Relaxed surfaces of Y3Cu2 (P4/mbm)

Miller indices refer to the conventional cell with roughly a = 7.8 Å, c = 3.9 Å. A slab's termination, or an adsorbate's site, needn't be the most stable one. Unless it was free, the lattice is the bulk crystal's, which may come from another functional.

A (110) slab (12 Cu and 18 Y atoms), relaxed in r2SCAN with the first 14 atoms held:
30
Lattice="3.8405 0 0 0 11.0689 0 0 0 31.9034" pbc="T T F"
Y 1.92 2.767 12.214
Y 0 0 13.184
Y 0 5.534 13.184
Y 1.92 8.302 14.154
Cu 0 2.767 14.609
Y 1.92 0.97 15.952
Y 1.92 4.564 15.952
Cu 0 6.959 15.952
Cu 0 9.645 15.952
Cu 0 2.767 17.295
Y 1.92 8.302 17.749
Y 0 0 18.719
Y 0 5.534 18.719
Y 1.92 2.767 19.689
Y 0 10.821 8.031
Y 1.92 2.695 8.723
Cu 0 8.26 9.25
Y 1.92 6.198 10.133
Cu 0 1.27 10.421
Cu 0 3.975 10.378
Y 1.92 9.836 10.675
Cu 0 8.017 11.745
Cu 0 8.017 20.158
Y 1.92 9.836 21.228
Cu 0 1.27 21.482
Cu 0 3.975 21.525
Y 1.92 6.198 21.77
Cu 0 8.26 22.654
Y 1.92 2.695 23.18
Y 0 10.821 23.873

A (110) slab (12 Cu and 18 Y atoms), relaxed in r2SCAN with the first 13 atoms held:
30
Lattice="3.8405 0 0 0 11.0689 0 0 0 30.9334" pbc="T T F"
Y 1.92 8.302 12.214
Y 0 0 13.184
Y 0 5.534 13.184
Y 1.92 2.767 14.154
Cu 0 8.302 14.609
Cu 0 1.424 15.952
Cu 0 4.11 15.952
Y 1.92 6.504 15.952
Y 1.92 10.099 15.952
Cu 0 8.302 17.295
Y 1.92 2.767 17.749
Y 0 0 18.719
Y 0 5.534 18.719
Y 0 0.247 7.799
Y 0 5.287 7.799
Y 1.92 8.302 8.682
Cu 0 2.767 9.195
Cu 0 6.934 10.335
Cu 0 9.669 10.335
Y 1.92 0.947 10.458
Y 1.92 4.587 10.458
Cu 0 2.767 11.826
Y 1.92 8.302 19.543
Cu 0 2.767 20.202
Cu 0 6.96 21.363
Cu 0 9.644 21.363
Y 1.92 0.871 21.541
Y 1.92 4.663 21.541
Cu 0 2.767 22.654
Y 1.92 8.302 22.895

A (001) slab (12 Cu and 18 Y atoms), relaxed in r2SCAN with the first 10 atoms held:
30
Lattice="7.8269 0 0 0 7.8269 0 0 0 24.9013" pbc="T T F"
Y 0 0 11.491
Cu 4.863 0.95 11.491
Cu 0.95 2.964 11.491
Y 3.913 3.913 11.491
Cu 6.877 4.863 11.491
Cu 2.964 6.877 11.491
Y 2.643 1.271 13.411
Y 6.556 2.643 13.411
Y 1.271 5.184 13.411
Y 5.184 6.556 13.411
Y 0 0 7.516
Y 3.913 3.913 7.516
Cu 4.827 0.913 7.772
Cu 0.913 3 7.772
Cu 6.914 4.827 7.772
Cu 3 6.914 7.772
Y 2.594 1.32 9.569
Y 6.507 2.594 9.569
Y 1.32 5.233 9.569
Y 5.233 6.507 9.569
Y 0 0 15.303
Y 3.913 3.913 15.303
Cu 4.87 0.957 15.395
Cu 0.957 2.956 15.395
Cu 6.87 4.87 15.395
Cu 2.956 6.87 15.395
Y 2.578 1.336 17.035
Y 6.491 2.578 17.035
Y 1.336 5.249 17.035
Y 5.249 6.491 17.035

A (100) slab (8 Cu and 12 Y atoms), relaxed in r2SCAN with the first 8 atoms held:
20
Lattice="3.8405 0 0 0 7.8269 0 0 0 29.582" pbc="T T F"
Cu 0 2.964 11.885
Y 0 0 12.834
Cu 0 4.863 13.784
Y 1.92 2.643 14.105
Y 1.92 6.556 15.477
Cu 0 0.95 15.798
Y 0 3.913 16.748
Cu 0 6.877 17.697
Y 1.92 6.741 8.013
Cu 0 1.009 8.242
Y 0 3.866 8.416
Cu 0 6.946 9.989
Y 1.92 1.548 10.258
Y 1.92 5.061 11.295
Y 1.92 1.148 18.287
Y 1.92 5.461 19.324
Cu 0 3.033 19.593
Y 0 7.78 21.166
Cu 0 4.922 21.34
Y 1.92 2.828 21.569

A (310) slab (20 Cu and 30 Y atoms), relaxed in r2SCAN with the first 16 atoms held:
50
Lattice="3.8405 0 0 0 24.7509 0 0 0 26.4743" pbc="T T F"
Y 1.92 12.809 11.132
Y 1.92 16.956 11.196
Cu 0 4.987 11.399
Cu 0 7.389 12.6
Y 1.92 20.171 12.803
Y 1.92 24.317 12.867
Y 0 2.475 13.237
Y 0 14.851 13.237
Cu 0 17.963 13.201
Cu 0 11.738 13.274
Y 1.92 5.384 13.607
Y 1.92 9.53 13.671
Cu 0 22.312 13.874
Cu 0 24.715 15.075
Y 1.92 12.745 15.278
Y 1.92 16.892 15.342
Y 1.92 10.118 7.9
Y 1.92 13.887 7.862
Y 0 4.999 8.097
Cu 0 22.342 8.123
Y 0 17.002 8.319
Cu 0 2.051 8.494
Cu 0 7.984 8.495
Y 1.92 20.092 8.781
Cu 0 12.144 8.916
Y 1.92 24.569 8.875
Cu 0 14.692 9.978
Y 1.92 3.061 10.294
Y 1.92 6.865 10.328
Cu 0 19.084 10.711
Cu 0 0.727 10.778
Y 0 9.845 10.774
Y 0 22.202 10.796
Cu 0 4.224 15.696
Y 0 7.499 15.679
Y 0 19.856 15.701
Cu 0 10.617 15.763
Y 1.92 22.836 16.147
Y 1.92 1.889 16.18
Cu 0 15.009 16.496
Y 1.92 5.132 17.6
Cu 0 17.557 17.558
Y 1.92 9.609 17.693
Cu 0 2.899 17.98
Cu 0 21.717 17.979
Y 0 12.699 18.155
Cu 0 7.359 18.352
Y 0 24.702 18.377
Y 1.92 15.814 18.613
Y 1.92 19.584 18.574

A (210) slab (24 Cu and 36 Y atoms), relaxed in r2SCAN with the first 26 atoms held:
60
Lattice="3.8405 0 0 0 35.0031 0 0 0 25.8009" pbc="T T F"
Y 1.92 13.433 11.105
Y 1.92 30.934 11.105
Y 1.92 7.569 11.195
Y 0 10.501 11.15
Y 1.92 25.07 11.195
Y 0 28.002 11.15
Y 1.92 3.455 11.719
Y 1.92 20.957 11.719
Cu 0 1.325 12.424
Cu 0 18.827 12.424
Cu 0 5.727 12.476
Cu 0 23.228 12.476
Y 0 15.751 12.9
Y 0 33.253 12.9
Cu 0 8.275 13.325
Cu 0 25.776 13.325
Cu 0 12.676 13.377
Cu 0 30.177 13.377
Y 1.92 10.546 14.082
Y 1.92 28.048 14.082
Y 1.92 6.432 14.605
Y 1.92 23.934 14.605
Y 1.92 0.568 14.696
Y 0 3.5 14.651
Y 1.92 18.07 14.696
Y 0 21.002 14.651
Y 1.92 31.876 7.768
Y 0 0.008 7.902
Y 1.92 14.562 7.985
Y 1.92 10.64 8.336
Y 1.92 27.991 8.318
Cu 0 12.748 8.996
Cu 0 30.138 8.99
Cu 0 8.387 9.196
Cu 0 25.849 9.197
Y 0 5.2 9.444
Y 0 22.752 9.444
Cu 0 32.778 9.734
Cu 0 2.161 9.925
Cu 0 15.351 9.889
Cu 0 19.846 9.983
Y 1.92 17.595 10.357
Y 1.92 0.004 10.647
Y 1.92 31.499 15.154
Y 1.92 13.908 15.444
Cu 0 11.657 15.818
Cu 0 16.152 15.912
Cu 0 29.342 15.876
Cu 0 33.728 16.067
Y 0 8.751 16.357
Y 0 26.303 16.357
Cu 0 5.654 16.603
Cu 0 23.115 16.605
Cu 0 1.365 16.811
Cu 0 18.755 16.805
Y 1.92 3.512 17.483
Y 1.92 20.862 17.465
Y 1.92 16.941 17.816
Y 0 31.495 17.899
Y 1.92 34.629 18.033

A (201) slab (16 Cu and 24 Y atoms), relaxed in r2SCAN with the first 20 atoms held:
40
Lattice="7.8269 0 0 0 10.9663 0 0 0 24.8535" pbc="T T F"
Cu 6.877 0.575 10.391
Cu 4.863 6.058 10.391
Y 5.184 3.128 10.576
Y 6.556 8.611 10.576
Y 0 5.38 11.056
Y 3.913 10.863 11.056
Y 1.271 2.149 11.537
Y 2.643 7.632 11.537
Cu 2.964 4.702 11.721
Cu 0.95 10.185 11.721
Cu 6.877 3.265 13.132
Cu 4.863 8.748 13.132
Y 6.556 0.335 13.317
Y 5.184 5.818 13.317
Y 3.913 2.587 13.797
Y 0 8.07 13.797
Y 1.271 4.839 14.278
Y 2.643 10.322 14.278
Cu 0.95 1.909 14.462
Cu 2.964 7.392 14.462
Cu 4.948 3.265 7.865
Cu 6.792 8.748 7.865
Y 5.254 0.389 7.951
Y 6.486 5.873 7.951
Y 0.012 2.675 8.439
Y 3.901 8.158 8.439
Y 2.682 4.946 8.917
Y 1.231 10.43 8.917
Cu 2.982 1.966 8.998
Cu 0.932 7.449 8.998
Cu 4.845 0.518 15.856
Y 6.596 3.02 15.936
Cu 6.895 6.001 15.856
Y 5.145 8.504 15.936
Y 3.926 5.292 16.415
Y 7.815 10.775 16.415
Y 2.573 2.094 16.902
Y 1.341 7.577 16.902
Cu 1.035 4.702 16.988
Cu 2.879 10.185 16.988

A (211) slab (20 Cu and 30 Y atoms), relaxed in r2SCAN with the first 17 atoms held:
50
Lattice="8.7184 0 0 -3.3836 10.4312 0 0 0 27.3617" pbc="T T F"
Y 3.808 1.696 11.497
Y 0.13 8.634 11.531
Y -0.165 5.142 11.564
Cu 0.969 2.43 11.844
Cu 2.791 10.21 11.882
Y 3.348 7.311 11.951
Y 5.335 4.558 12.824
Y 7.322 1.806 13.698
Cu 0.982 6.687 13.804
Cu 4.496 9.338 13.766
Y 1.822 0.482 14.118
Y 2.117 3.975 14.084
Y -1.857 7.421 14.151
Cu -0.723 4.709 14.431
Cu 4.482 2.058 14.469
Y 1.656 9.59 14.538
Y 3.643 6.838 15.411
Y 5.241 10.333 7.776
Y -1.46 7.701 8.731
Cu 4.325 2.052 8.806
Cu -0.734 4.835 8.889
Y 1.887 6.438 8.938
Y 1.57 2.881 9.126
Y 2.027 9.85 9.08
Cu 2.545 0.123 9.214
Cu 4.44 7.972 9.242
Y 4.969 4.994 9.408
Y 7.029 2.25 10.141
Y -3.091 9.981 11.061
Cu 2.689 4.476 11.174
Cu 6.183 7.021 11.207
Y 5.662 4.125 16.314
Cu -0.678 9.004 16.345
Cu 6.205 1.179 16.422
Y 0.308 6.27 16.544
Y 5.116 9.722 16.626
Y 0.166 2.802 16.893
Cu 6.278 7.009 17.091
Y 3.457 1.392 17.222
Cu 2.752 4.481 17.323
Y 2.045 8.856 17.978
Cu 0.796 0.878 18.861
Cu 4.796 3.554 18.928
Cu 1.414 5.971 18.968
Y 4.249 6.35 19.034
Y -1.273 8.67 19.034
Y 6.654 1.448 19.305
Y -1.256 4.955 19.334
Cu 4.625 9.314 19.3
Y 2.127 3.273 19.79

A (101) slab (16 Cu and 24 Y atoms), relaxed in r2SCAN with the first 14 atoms held:
40
Lattice="7.8269 0 0 0 8.7184 0 0 0 28.9498" pbc="T T F"
Y 5.184 1.397 12.076
Y 1.271 0.165 12.68
Cu 4.863 4.236 12.822
Y 0 3.384 13.24
Cu 2.964 2.531 13.658
Y 6.556 6.602 13.8
Y 2.643 5.37 14.404
Cu 6.877 0.723 14.546
Y 3.913 8.589 14.964
Cu 0.95 7.736 15.382
Y 5.184 3.089 15.524
Y 1.271 1.857 16.128
Cu 4.863 5.928 16.27
Y 0 5.075 16.688
Cu 6.801 5.775 7.972
Y 3.966 4.772 8.218
Y 5.245 8.244 8.704
Cu 0.982 4.459 8.763
Y 1.201 7.205 9.334
Cu 4.832 2.385 9.467
Y 7.798 1.813 9.607
Cu 2.96 0.801 10.105
Y 6.499 4.913 10.528
Y 2.583 3.631 11.048
Cu 6.853 7.832 11.072
Y 3.852 6.887 11.439
Cu 0.948 6.07 11.974
Cu 2.959 4.152 17.066
Y 6.629 8.248 17.319
Y 2.548 7.023 17.834
Cu 6.907 2.458 18.024
Y 3.959 1.447 18.285
Cu 0.967 0.687 18.934
Y 5.125 4.667 18.877
Y 1.45 3.518 19.422
Cu 4.889 7.627 19.64
Y 7.75 6.703 20.212
Cu 2.89 6.047 20.368
Y 6.529 1.279 20.476
Y 2.657 0.074 21.015

A (111) slab (16 Cu and 24 Y atoms), relaxed in r2SCAN with the first 16 atoms held:
40
Lattice="8.7184 0 0 1.6918 8.5527 0 0 0 27.368" pbc="T T F"
Y 5.04 0.559 11.358
Cu 4.366 7.168 11.571
Y 1.822 1.496 12.383
Y 3.808 4.384 12.383
Y 7.027 5.773 12.383
Y 1.527 7.161 12.383
Cu 0.969 4.377 13.195
Y 7.322 2.434 13.407
Cu 4.482 1.839 13.961
Cu 7.879 8.317 13.961
Y 5.04 7.722 14.514
Cu 2.674 5.778 14.726
Y 0.13 0.107 15.538
Y 2.117 2.994 15.538
Y 5.335 4.383 15.538
Y 8.553 5.772 15.538
Cu 0.712 2.589 7.933
Cu 7.883 4.473 7.933
Y 6.686 1.912 8.411
Cu 4.432 0.06 8.751
Y 3.342 2.985 9.171
Y 8.782 6.975 9.171
Y 1.456 0.074 9.325
Y 5.56 5.69 9.325
Cu 2.681 5.784 10.055
Y 8.945 3.768 10.413
Cu 7.846 1.058 10.828
Cu 6.073 3.216 10.828
Cu 7.989 2.983 16.327
Y 5.649 1.06 16.605
Cu 2.829 0.55 17.141
Cu 6.293 6.944 17.141
Y 3.442 6.409 17.443
Cu 1.099 4.485 17.856
Y 0.577 1.681 18.504
Y 6.966 4.516 18.504
Y 3.662 3.189 18.752
Y 9.044 7.249 18.752
Cu 6.301 1.595 19.185
Y 5.7 8.265 19.488

A (001) slab (24 Cu and 36 Y atoms), relaxed in r2SCAN:
60
Lattice="7.8269 0 0 0 15.6538 0 0 0 26.8216" pbc="T T F"
Y 2.619 9.138 7.94
Y 6.547 10.414 7.914
Y 1.28 13.066 7.914
Y 5.208 14.343 7.94
Y 0.087 0.421 9.292
Y 7.74 7.406 9.292
Y 3.913 3.913 9.514
Cu 1.016 10.774 9.507
Cu 6.811 12.707 9.507
Cu 4.852 1.008 9.641
Cu 2.975 6.819 9.641
Cu 4.894 8.726 9.568
Cu 2.933 14.755 9.568
Y 3.913 11.74 9.663
Cu 0.981 3.161 9.77
Cu 6.846 4.666 9.77
Y 2.505 8.971 11.44
Y 6.643 10.274 11.358
Y 1.184 13.207 11.358
Y 5.322 14.51 11.44
Y 2.564 1.336 11.518
Y 5.263 6.491 11.518
Y 6.54 2.586 11.621
Y 1.287 5.241 11.621
Cu 4.843 8.769 13.347
Cu 0.946 10.807 13.272
Cu 6.881 12.673 13.272
Cu 2.984 14.712 13.347
Y 0 0 13.411
Y 0 7.827 13.411
Y 3.913 11.74 13.353
Cu 4.843 0.942 13.475
Cu 0.946 2.98 13.55
Y 3.913 3.913 13.469
Cu 6.881 4.847 13.55
Cu 2.984 6.885 13.475
Y 6.54 10.413 15.2
Y 1.287 13.068 15.2
Y 2.564 9.163 15.303
Y 5.263 14.318 15.303
Y 2.505 1.144 15.382
Y 5.322 6.683 15.382
Y 6.643 2.447 15.463
Y 1.184 5.38 15.463
Cu 0.981 10.988 17.052
Cu 6.846 12.493 17.052
Y 3.913 3.913 17.159
Cu 4.852 8.835 17.18
Cu 2.975 14.646 17.18
Cu 4.894 0.899 17.253
Cu 1.016 2.947 17.315
Cu 6.811 4.88 17.315
Cu 2.933 6.928 17.253
Y 3.913 11.74 17.307
Y 0.087 8.247 17.53
Y 7.74 15.233 17.53
Y 2.619 1.311 18.882
Y 6.547 2.587 18.907
Y 1.28 5.24 18.907
Y 5.208 6.516 18.882
